Relaxed point defects in Sr3Fe2O6 (I4/mmm)

Each is one defect in a periodic cell, named by the atoms that it adds and removes. Nearby atoms may have rearranged, and its site needn't be the most stable one. Unless it was free, the lattice is the bulk crystal's, which may come from another functional.

One O vacancy (Fe16O47Sr24), relaxed in r2SCAN+U:
87
Lattice="7.7977 -7.7977 0 7.7978 7.7978 0 -13.646 9.7471 10.0086" pbc="T T T"
Sr 7.797 -0.001 0.003
Sr 7.801 3.904 0.006
O 11.596 1.947 1.576
O 3.999 1.952 1.583
O 5.919 -3.936 1.685
O 3.897 -1.949 1.682
O 7.796 -1.949 1.697
O 1.877 0.039 1.681
O 5.864 -0.023 1.709
O 9.729 -0.025 1.706
O 7.798 1.951 1.67
O 1.878 3.864 1.682
O 5.866 3.924 1.71
O 9.731 3.923 1.712
O 7.799 5.849 1.691
O 3.9 5.851 1.684
O 5.923 7.836 1.685
Fe 9.728 1.948 2.036
Fe -2.074 1.951 2.026
Fe 2.07 1.951 2.024
Fe 5.868 1.952 2.038
Fe 5.857 -1.964 2.052
Fe 1.938 -1.933 2.051
Fe 1.936 5.835 2.052
Fe 5.862 5.863 2.052
Sr 3.909 -0.006 3.609
Sr -3.913 3.907 3.614
Sr 3.91 3.909 3.61
Sr 7.801 3.907 3.611
Sr -0.001 7.79 3.607
Sr 3.888 7.789 3.61
Sr -0.001 0.011 3.677
Sr -0.002 3.893 3.679
O 1.969 -1.94 3.942
O -1.753 1.954 3.949
O 1.738 1.953 3.943
O 5.837 1.953 3.936
O -1.977 5.842 3.945
O 1.97 5.843 3.943
O 5.834 5.85 3.945
O 1.967 9.743 3.933
O 0.007 -0.042 6.098
O -3.926 3.886 6.074
O 3.883 3.884 6.063
O 0.004 3.95 6.1
O -3.918 7.821 6.061
O 0.007 7.786 6.068
O 3.902 7.805 6.061
O 0.038 11.701 6.08
Sr -1.936 1.953 6.383
Sr 1.929 1.954 6.377
Sr -5.85 5.847 6.394
Sr -1.953 5.847 6.403
Sr 1.948 5.847 6.399
Sr 5.854 5.845 6.403
Sr 1.953 9.748 6.383
Sr -1.951 9.751 6.392
Fe -3.902 7.808 7.95
Fe -3.9 3.895 7.969
Fe 0 3.91 7.982
Fe -7.801 7.794 7.977
Fe -0.003 7.795 7.956
Fe 3.906 7.798 7.95
Fe -3.904 11.692 7.955
Fe 0.004 11.694 7.974
O -3.897 1.944 8.314
O -1.955 3.904 8.306
O -7.798 5.845 8.336
O -3.901 5.856 8.298
O -0.002 5.858 8.349
O -9.747 7.795 8.317
O -5.849 7.795 8.343
O -1.954 7.801 8.297
O 1.953 7.8 8.322
O -7.8 9.75 8.315
O -3.9 9.749 8.328
O 0.001 9.741 8.314
O -5.849 11.701 8.331
O -1.948 11.694 8.285
O -3.897 13.645 8.31
O -5.845 3.896 8.389
Sr -5.846 5.889 9.976
Sr -1.949 5.855 10.004
Sr -9.744 9.748 10.002
Sr -1.955 9.745 10
Sr 1.951 9.702 9.97
Sr -1.958 13.644 10.004
